Relaxed surfaces of La6YBiO12 (R-3)

Miller indices refer to the conventional cell with roughly a = 10.2 Å, c = 11.8 Å. A slab's termination, or an adsorbate's site, needn't be the most stable one. Unless it was free, the lattice is the bulk crystal's, which may come from another functional.

A (21-34) slab (5 Bi, 30 La, 60 O and 5 Y atoms), relaxed in r2SCAN+rVV10:
100
Lattice="7.0714 0 0 0.4893 22.5874 0 0 0 25.5779" pbc="T T F"
La 5.098 10.051 7.927
O 4.743 18.043 7.97
La 0.499 13.891 8.12
O 6.889 11.747 8.218
O 6.279 20.527 8.179
O 1.129 6.019 8.252
Bi 3.141 6.851 8.33
O 3.007 9.507 8.27
La 3.964 20.308 8.344
O 2.695 14.299 8.419
Y 6.864 18.452 8.501
O 6.639 2.412 8.616
O 3.79 0.055 8.691
O 5.444 8.027 8.703
O 0.487 16.262 8.686
La 3.008 16.711 8.663
O 1.99 18.883 8.831
La 6.221 0.156 8.93
La 1.359 3.825 9.032
O 3.656 4.856 8.965
La 7.05 7.154 9.996
O 4.64 11.208 9.973
La 4.967 3.383 10.095
O 6.284 13.843 10.071
O 2.55 7.348 10.325
La 3.787 13.429 10.324
La 2.716 9.829 10.526
Y 6.792 11.616 10.488
O 1.342 22.093 10.485
O 6.95 4.693 10.567
O 4.041 15.962 10.56
O 3.932 20.285 10.643
O 2.644 2.506 10.66
O 6.74 18.422 10.665
Bi 3.11 0.35 10.774
O 0.304 9.487 10.878
O 1.854 12.196 10.949
O 5.344 1.063 10.963
La 6.486 16.026 10.953
La 1.624 19.796 11.197
O 5.957 6.993 12.23
O 4.431 4.389 12.295
La 5.181 19.306 12.348
La 3.539 6.663 12.424
O 3.845 9.059 12.462
O 1.056 15.42 12.533
La 6.984 0.539 12.595
O 6.492 11.766 12.724
O 3.725 13.845 12.743
Y 6.582 4.898 12.789
Bi 3.291 16.192 12.789
O 2.857 18.538 12.834
O 7.162 20.617 12.854
La 6.18 9.257 12.983
O 5.526 16.963 13.045
O 2.248 0.736 13.116
La 2.554 3.133 13.154
La 1.401 13.077 13.23
O 0.136 2.802 13.348
O 1.661 5.407 13.283
La 4.958 12.588 14.381
O 0.748 8.732 14.615
La 7.167 16.357 14.625
O 4.728 20.187 14.629
O 5.789 0.308 14.7
Bi 2.983 9.446 14.804
O 3.449 7.29 14.918
O 2.65 12.098 14.935
O 6.914 13.961 14.912
O 6.214 5.103 15.01
O 2.542 16.421 15.018
O 5.24 10.29 15.093
Y 6.862 20.767 15.09
La 3.866 22.554 15.052
O 3.543 2.448 15.253
La 2.795 18.954 15.254
La 1.126 6.412 15.483
O 7.37 18.54 15.507
La 6.114 2.642 15.582
O 1.942 21.175 15.605
La 4.733 5.971 16.546
O 2.437 4.94 16.612
La 6.943 9.64 16.648
O 4.592 13.5 16.747
O 0.648 1.769 16.875
O 2.303 9.74 16.887
La 3.574 15.672 16.915
O 6.095 16.121 16.892
O 6.525 7.384 16.962
Y 6.79 13.932 17.077
Bi 2.952 2.945 17.248
La 2.618 12.075 17.234
O 3.887 18.084 17.159
O 3.086 0.288 17.308
O 4.963 3.776 17.326
O 0.303 11.856 17.399
O 6.764 20.636 17.359
La 6.083 18.492 17.458
O 1.839 14.34 17.608
La 1.484 22.333 17.651

A (0001) slab (6 Bi, 36 La, 72 O and 6 Y atoms), relaxed in r2SCAN+rVV10:
120
Lattice="10.172 0 0 0 17.6185 0 0 0 27.4568" pbc="T T F"
Y 0.011 17.613 7.695
O 8.46 0.268 8.762
O 1.119 1.326 8.766
O 0.618 15.991 8.777
O 8.98 4.229 9.014
O 1.929 5.586 8.993
O 9.417 7.592 8.999
O 3.962 13.215 9.011
O 6.979 14.514 9.041
O 4.317 16.498 9.038
La 5.988 0.49 9.323
La 2.547 3.41 9.339
O 5.785 7.005 9.312
O 6.256 10.327 9.304
La 1.686 13.725 9.335
O 3.143 9.088 9.371
La 7.57 12.134 9.43
La 6.726 4.962 9.455
La 0.888 9.284 9.518
Bi 10.156 5.888 10.048
Bi 5.105 14.65 10.094
O 3.996 1.531 10.239
La 9.192 2.285 10.224
La 3.609 6.921 10.175
La 7.428 8.471 10.161
La 4.173 11.003 10.181
O 1.711 11.576 10.246
O 9.576 13.45 10.246
La 8.688 15.625 10.236
La 2.474 17.325 10.238
O 6.81 2.556 10.29
O 4.432 4.483 10.277
O 9.058 10.444 10.31
O 1.034 3.378 10.936
O 2.478 15.026 10.936
O 6.69 16.789 10.93
O 7.858 6.082 11.031
O 6.044 12.612 11.025
O 1.31 7.696 11.067
Y 5.078 2.889 11.766
Y 0.002 11.806 11.753
O 9.283 1.876 12.567
O 3.839 7.132 12.579
O 7.147 8.563 12.558
O 4.267 10.728 12.565
O 8.982 15.921 12.552
O 2.072 17.443 12.558
O 0.655 10.14 13.135
O 3.369 3.142 13.225
O 6.173 4.271 13.185
O 8.455 12.05 13.213
O 1.063 13.137 13.248
O 5.719 1.312 13.273
La 0.988 3.484 13.255
La 7.64 6.235 13.308
La 1.568 7.879 13.343
La 6.041 12.317 13.32
La 2.536 15.014 13.276
La 6.66 16.729 13.26
Bi 0 0 13.728
Bi 5.086 8.809 13.728
La 4.131 5.301 14.137
La 8.604 9.74 14.114
La 2.532 11.384 14.149
La 3.512 0.89 14.197
La 7.636 2.605 14.18
O 9.109 4.482 14.209
O 1.717 5.568 14.244
La 9.184 14.135 14.202
O 6.803 14.476 14.232
O 4.453 16.306 14.184
O 9.517 7.479 14.322
O 3.999 13.347 14.272
O 8.1 0.175 14.898
O 1.19 1.697 14.905
O 5.905 6.891 14.892
O 3.025 9.055 14.899
O 6.333 10.487 14.878
O 0.889 15.742 14.889
Y 10.17 5.812 15.704
Y 5.094 14.73 15.691
O 4.128 5.007 16.431
O 8.862 9.923 16.389
O 2.314 11.537 16.426
O 3.482 0.829 16.527
O 7.694 2.592 16.52
O 9.138 14.24 16.521
O 1.114 7.175 17.147
La 7.698 0.293 17.219
La 1.484 1.993 17.221
O 0.596 4.168 17.211
O 8.461 6.043 17.211
O 5.74 13.135 17.18
O 3.362 15.062 17.167
La 0.98 15.333 17.232
O 6.176 16.088 17.218
La 5.999 6.616 17.276
La 2.744 9.147 17.295
La 6.563 10.698 17.281
Bi 5.067 2.969 17.362
Bi 0.016 11.731 17.409
La 9.284 8.334 17.939
La 2.602 5.485 18.027
La 3.446 12.657 18.002
La 8.486 3.894 18.122
O 7.029 8.531 18.086
O 4.387 10.614 18.145
La 7.625 14.208 18.118
La 4.184 17.128 18.133
O 3.916 7.292 18.153
O 5.855 1.121 18.419
O 3.193 3.104 18.416
O 6.21 4.404 18.446
O 1.192 13.39 18.442
O 0.755 10.027 18.458
O 8.243 12.032 18.463
O 9.554 1.628 18.68
O 9.053 16.292 18.691
O 1.712 17.35 18.695
Y 10.161 0.005 19.762

A (12-32) slab (4 Bi, 24 La, 48 O and 4 Y atoms), relaxed in r2SCAN+rVV10:
80
Lattice="9.826 0 0 -0.3521 12.3835 0 0 0 26.8496" pbc="T T F"
La 0.481 6.921 8.074
La 7.724 0.402 8.4
O 0.025 4.834 8.365
O 8.658 10.845 8.495
O 5.81 1.53 8.751
O 2.411 0.921 8.88
La 1.405 2.951 9.116
Bi 4.429 6.095 9.207
O 2.217 7.068 9.224
La 7.129 9.136 9.274
Y 3.975 12.316 9.265
O 5.138 8.104 9.412
O 2.704 10.557 9.546
O 6.017 11.234 9.516
O 9.323 1.355 9.66
O 6.214 4.937 9.717
O 8.854 7.384 9.715
O 3.28 3.98 9.944
La 0.667 11.615 9.901
La 8.339 5.017 10.422
La 5.308 2.933 10.702
La 2.792 8.692 10.892
O 0.534 3.764 11.163
O 4.7 0.539 11.292
O 4.142 6.425 11.315
O 0.638 9.836 11.498
O 7.223 9.145 11.577
O 7.394 3.303 11.898
Bi 9.267 1.873 12.034
La 2.399 4.949 12.039
Y 9.22 8.07 11.973
La 5.947 11.186 11.974
O 1.342 0.426 12.125
O 7.883 6.256 12.449
O 1.327 7.054 12.38
O 4.338 9.44 12.555
La 5.794 7.461 12.742
O 4.006 3.177 12.761
O 7.881 12.252 12.778
La 3.381 0.893 13.245
La 0.124 11.041 13.604
La 7.536 4.474 14.107
O 9.324 8.758 14.088
O 5.097 12.066 14.071
O 8.993 2.494 14.295
O 5.448 5.678 14.4
O 2.178 4.88 14.47
O 2.162 11.508 14.725
La 1.106 6.986 14.811
Bi 4.063 10.061 14.815
La 7.383 0.749 14.876
Y 4.111 3.864 14.876
O 5.937 8.631 14.952
O 6.108 2.789 15.272
O 2.867 2.098 15.351
O 9.189 5.509 15.534
O 8.631 11.395 15.558
O 2.971 8.17 15.687
La 0.712 3.243 15.957
La 8.023 9.001 16.147
La 4.992 6.917 16.428
La 2.837 0.319 16.948
O 0.224 7.955 16.906
O 4.476 4.55 17.135
O 7.116 6.997 17.132
O 4.007 10.579 17.19
O 7.313 0.7 17.333
O 0.8 1.378 17.304
O 8.193 3.831 17.437
La 6.202 2.799 17.575
O 1.288 4.867 17.625
Bi 8.901 5.839 17.642
Y 9.004 12.002 17.585
La 2.099 8.983 17.734
O 1.094 11.014 17.969
O 7.52 10.405 18.099
O 4.672 1.09 18.355
La 5.607 11.532 18.449
O 3.48 7.1 18.485
La 3.023 5.014 18.776

A (10-11) slab (4 Bi, 24 La, 48 O and 4 Y atoms), relaxed in r2SCAN+rVV10:
80
Lattice="7.0714 0 0 0.4893 14.1344 0 0 0 29.7653" pbc="T T F"
Bi 4.003 10.849 7.992
O 6.356 4.454 8.233
La 5.498 6.439 8.392
O 5.967 11.442 8.432
O 3.488 12.777 8.413
La 5.703 13.889 8.44
O 3.424 6.054 8.689
O 6.965 0.759 9.152
O 7.122 8.109 9.215
La 0.441 3.191 9.575
La 0.544 10.202 9.685
O 3.157 10.289 9.815
O 2.687 3.191 10.229
O 5.156 14.056 10.59
La 3.011 5.531 10.806
O 4.969 6.964 10.873
La 3.247 12.623 10.991
O 0.556 5.143 11.072
O 0.869 12.166 11.118
Y 7.098 7.292 11.343
Y 6.849 0.258 11.367
O 6.24 2.404 11.559
O 6.535 9.516 11.626
La 3.795 2.03 11.758
La 4.09 8.962 11.784
O 1.912 0.455 12.019
O 2.147 7.67 11.986
O 4.305 11.338 12.552
O 4.066 4.267 12.719
La 6.516 4.309 13.025
La 6.721 11.377 13.116
O 6.775 6.724 13.534
O 6.942 13.816 13.491
O 3.693 1.664 14.239
O 3.965 8.708 14.191
La 1.399 0.773 14.425
O 1.04 3.191 14.401
La 1.631 7.852 14.416
O 1.306 10.316 14.433
Bi 3.34 3.923 14.836
Bi 3.487 10.971 14.929
O 5.521 4.578 15.332
La 5.195 7.043 15.349
La 5.428 14.121 15.34
O 5.786 11.703 15.365
O 3.133 13.23 15.526
O 2.862 6.186 15.575
O 7.123 8.17 16.231
O 6.956 1.078 16.274
La 7.177 3.517 16.649
La 7.382 10.585 16.74
O 2.76 10.627 17.046
O 2.521 3.556 17.213
O 4.425 0.305 17.747
O 4.68 7.224 17.779
La 2.737 5.932 17.982
La 3.032 12.864 18.007
O 0.292 5.378 18.139
O 0.587 12.49 18.207
Y 6.56 0.501 18.398
Y 6.8 7.602 18.422
O 5.958 2.728 18.647
O 6.27 9.751 18.693
La 3.58 2.271 18.774
O 1.858 7.931 18.893
La 3.816 9.363 18.959
O 1.671 0.838 19.175
O 4.139 11.703 19.536
O 3.669 4.605 19.951
La 6.283 4.693 20.08
La 6.386 11.704 20.19
O 6.776 6.785 20.55
O 6.444 0.001 20.613
O 3.402 8.84 21.077
La 1.124 1.005 21.325
O 0.86 3.453 21.333
O 3.339 2.117 21.353
La 1.328 8.455 21.373
O 0.47 10.44 21.533
Bi 2.824 4.045 21.773

A (21-34) slab (8 Bi, 48 La, 96 O and 8 Y atoms), relaxed in r2SCAN+rVV10 with the first 56 atoms held:
160
Lattice="7.0714 0 0 0.4893 22.5874 0 0 0 32.2073" pbc="T T F"
O 6.489 11.729 12.819
La 2.541 3.114 12.949
O 3.706 13.841 12.852
O 5.528 16.996 13.017
O 0.11 2.757 13.241
La 6.254 9.29 13.163
O 1.663 5.356 13.338
La 1.394 13.062 13.336
O 4.674 20.314 14.449
O 5.738 0.326 14.546
La 4.943 12.608 14.452
La 7.155 16.38 14.624
O 0.81 8.674 14.771
La 3.796 22.557 14.839
O 2.631 11.83 14.936
O 3.572 2.439 14.972
O 6.244 5.016 15.029
Bi 3.046 9.479 14.999
O 6.92 13.941 14.969
O 2.521 16.519 15.026
Y 6.827 20.772 14.999
O 3.461 7.128 15.061
O 5.283 10.283 15.227
La 2.786 18.988 15.159
La 6.009 2.577 15.373
La 1.15 6.349 15.546
O 7.426 18.632 15.451
O 1.908 21.231 15.548
La 4.699 5.896 16.661
O 4.43 13.601 16.659
La 6.91 9.668 16.834
O 5.983 16.2 16.756
O 0.565 1.961 16.98
La 3.552 15.844 17.048
O 2.387 5.117 17.146
Bi 2.802 2.766 17.209
O 6.675 7.228 17.178
O 2.277 9.806 17.235
Y 6.582 14.06 17.209
O 3.816 18.313 17.182
O 6.489 20.891 17.239
O 3.217 0.415 17.271
O 5.039 3.57 17.437
La 2.541 12.275 17.369
La 6.254 18.452 17.583
O 7.181 11.919 17.661
O 1.663 14.518 17.758
La 1.394 22.224 17.756
O 4.185 6.888 18.869
La 4.943 21.77 18.871
La 6.666 2.955 19.044
O 5.738 9.487 18.966
O 0.81 17.836 19.19
La 3.307 9.131 19.258
O 6.431 0.516 19.388
O 2.631 20.991 19.356
O 4.759 17.979 7.929
La 5.037 10.11 8.004
O 6.291 20.482 8.098
La 0.513 13.845 8.194
La 3.983 20.252 8.24
O 1.152 6.157 8.31
O 6.861 11.707 8.304
Bi 3.168 6.939 8.433
O 2.957 9.511 8.449
Y 6.88 18.402 8.441
O 3.789 0.011 8.502
O 2.713 14.245 8.478
O 6.653 2.458 8.558
O 0.504 16.216 8.684
La 3.028 16.661 8.674
La 6.199 0.17 8.773
O 5.482 8.136 8.81
O 2.007 18.836 8.77
O 3.66 4.868 8.893
La 1.368 3.908 8.964
La 4.997 3.434 10.032
La 7.084 7.228 10.091
O 4.642 11.21 10.093
O 6.295 13.821 10.144
O 1.279 22.079 10.333
La 3.789 13.432 10.422
O 2.66 2.54 10.506
O 2.621 7.351 10.469
O 3.923 20.324 10.546
Bi 3.081 0.353 10.573
O 6.987 4.738 10.569
Y 6.801 11.592 10.58
O 4.053 15.939 10.583
O 6.742 18.412 10.6
La 2.753 9.84 10.714
O 5.29 1.047 10.81
O 0.361 9.493 11.043
O 1.853 12.195 11.037
La 6.502 16.024 10.971
La 1.618 19.801 11.1
O 4.444 4.424 12.245
La 5.168 19.317 12.245
O 5.97 7.033 12.326
La 6.938 0.507 12.432
La 3.566 6.676 12.599
O 1.064 15.415 12.558
O 2.853 18.531 12.732
Y 6.591 4.912 12.793
O 3.808 9.129 12.764
Bi 3.282 16.207 12.834
O 7.157 20.626 12.755
O 2.215 0.677 12.918
O 3.633 11.567 19.289
O 2.04 3.115 19.444
Y 6.329 7.333 19.414
Bi 3.055 18.625 19.373
O 6.252 14.206 19.452
O 3.484 16.301 19.475
La 2.282 5.569 19.608
O 5.274 19.417 19.649
La 5.981 11.737 19.776
O 6.949 5.211 19.881
O 1.404 7.821 19.962
La 1.169 15.515 19.962
La 4.72 15.031 21.107
O 3.995 0.049 21.171
O 5.487 2.751 21.164
La 6.907 18.808 21.236
O 0.559 11.197 21.397
La 3.095 2.404 21.493
Y 6.118 0.653 21.628
O 5.933 7.507 21.639
Bi 2.767 11.892 21.634
O 6.667 16.42 21.607
O 2.285 18.893 21.624
O 3.227 4.894 21.738
O 3.188 9.705 21.701
O 2.414 14.508 21.662
La 2.548 21.4 21.785
O 5.058 12.753 21.874
O 1.206 1.035 22.114
La 5.835 5.016 22.116
O 7.114 21.011 22.064
La 0.851 8.81 22.176
La 4.48 8.336 23.244
O 2.188 7.376 23.315
O 0.366 4.109 23.397
La 6.72 12.075 23.434
O 4.33 15.996 23.437
La 3.31 18.171 23.534
O 5.834 18.616 23.523
O 6.267 9.787 23.649
O 2.059 12.234 23.706
O 3.625 20.587 23.729
O 2.891 2.733 23.758
Bi 2.68 5.306 23.775
Y 6.529 16.43 23.766
O 6.059 0.537 23.903
O 4.696 6.087 23.898
La 2.355 14.58 23.967
La 5.824 20.987 24.014
O 7.118 14.35 24.109
La 0.811 2.135 24.203
O 1.578 16.853 24.278
